Relaxed structures: P63mc AlN(11-20) on Cmc21 Si2N2O(110)

1 cell of AlN(11-20) on 1 of Si2N2O(110), with [0001] along [001]; the film is strained by −2.5% and −2.9% in the plane and +2.0% along its normal. The learned potential PET-MAD placed the film on the substrate, for up to three pairs of terminations. DFT then relaxed up to 6 Å on each side of the interface, with the rest of the substrate held and the rest of the film rigid, and the same atoms of each slab alone.

The interface (24 Al, 40 N, 8 O and 16 Si atoms), relaxed in r2SCAN+rVV10:
88
Lattice="4.8488 0 0 0 5.2174 0 0 0 50.4" pbc="T T F"
N 0.728 2.259 7.253
Si 2.231 2.621 7.67
O 2.815 4.103 7.78
N 3.181 1.462 8.412
Si 0.028 1.683 8.653
Si 2.426 0.007 8.933
N 0.745 0.19 9.221
O 0.22 2.77 9.888
Si 4.846 4.314 10.338
N 3.168 4.71 10.397
N 0.747 4.506 11.877
Si 2.42 4.879 11.941
O 2.679 1.174 12.471
N 3.174 3.775 13.032
Si 4.848 4.005 13.348
Si 2.423 2.328 13.586
N 0.749 2.558 13.902
O 0.255 5.16 14.462
Si 4.848 1.455 14.997
N 3.174 1.84 15.062
N 0.749 1.605 16.539
Si 2.423 1.991 16.604
O 2.679 3.503 17.14
N 3.174 0.887 17.7
Si 4.848 1.118 18.016
Si 2.423 4.658 18.254
N 0.749 4.888 18.57
O 0.255 2.272 19.131
Si 4.839 3.783 19.661
N 3.16 4.118 19.706
N 0.721 4.001 21.228
Si 2.417 4.353 21.233
O 2.675 0.7 21.56
N 3.145 3.263 22.361
Si 4.829 3.406 22.659
Si 2.416 1.731 22.794
N 0.703 1.894 23.041
O 0.289 4.426 24.038
Si 4.784 0.898 24.242
N 3.116 1.076 24.175
N 0.527 1.56 25.73
Al 2.433 1.705 25.8
Al 4.754 3.411 25.802
N 2.964 3.415 25.863
N 0.53 4.238 27.34
Al 2.406 4.257 27.347
N 2.942 0.819 27.371
Al 4.801 0.779 27.386
N 0.519 1.642 28.932
Al 2.396 1.67 28.944
Al 4.807 3.418 28.941
N 2.94 3.444 28.965
N 2.942 0.837 30.528
Al 4.813 0.816 30.528
N 0.516 4.258 30.521
Al 2.389 4.278 30.53
N 0.518 1.655 32.109
Al 2.39 1.67 32.109
N 2.941 3.443 32.11
Al 4.814 3.428 32.11
N 2.941 0.835 33.691
Al 4.814 0.819 33.691
N 0.518 4.263 33.691
Al 2.39 4.279 33.691
N 0.518 1.655 35.273
Al 2.39 1.67 35.273
N 2.941 3.443 35.273
Al 4.814 3.428 35.273
N 2.941 0.835 36.854
Al 4.814 0.819 36.854
N 0.518 4.263 36.854
Al 2.39 4.279 36.854
N 0.518 1.655 38.431
Al 2.389 1.672 38.43
N 2.942 3.443 38.431
Al 4.812 3.426 38.43
N 2.939 0.843 40.016
Al 4.812 0.814 39.996
N 0.515 4.254 40.016
Al 2.388 4.284 39.996
N 0.526 1.653 41.588
Al 2.397 1.682 41.628
N 2.949 3.446 41.589
Al 4.82 3.416 41.628
Al 4.726 0.68 43.005
Al 2.302 4.42 43.006
N 2.965 0.854 43.179
N 0.54 4.243 43.179

The strained slab of P63mc AlN(11-20) alone (24 Al and 24 N atoms), relaxed in r2SCAN+rVV10:
48
Lattice="4.8488 0 0 0 5.2174 0 0 0 30.72" pbc="T T F"
N 0.539 1.63 6.644
N 2.963 3.465 6.644
Al 2.304 1.805 6.816
Al 4.728 3.289 6.816
N 2.953 0.838 8.245
Al 4.824 0.805 8.201
N 0.528 4.256 8.245
Al 2.399 4.289 8.201
N 0.516 1.641 9.817
Al 2.39 1.675 9.834
Al 4.815 3.42 9.834
N 2.941 3.453 9.818
N 2.943 0.835 11.408
Al 4.816 0.817 11.403
N 0.518 4.259 11.408
Al 2.391 4.278 11.403
N 0.518 1.653 12.987
Al 2.39 1.668 12.987
N 2.941 3.442 12.987
Al 4.813 3.426 12.987
N 2.941 0.833 14.569
Al 4.813 0.818 14.569
N 0.518 4.261 14.569
Al 2.39 4.277 14.569
N 0.518 1.653 16.15
Al 2.39 1.668 16.15
N 2.941 3.442 16.151
Al 4.813 3.426 16.151
N 2.941 0.833 17.732
Al 4.813 0.818 17.732
N 0.518 4.261 17.732
Al 2.39 4.277 17.732
N 0.518 1.653 19.309
Al 2.389 1.67 19.308
N 2.942 3.441 19.308
Al 4.812 3.425 19.308
N 2.939 0.841 20.894
Al 4.812 0.812 20.874
N 0.515 4.253 20.894
Al 2.388 4.282 20.874
N 0.526 1.651 22.466
Al 2.397 1.68 22.506
N 2.949 3.444 22.467
Al 4.82 3.414 22.506
Al 4.726 0.678 23.883
Al 2.302 4.418 23.884
N 2.964 0.852 24.057
N 0.54 4.241 24.057
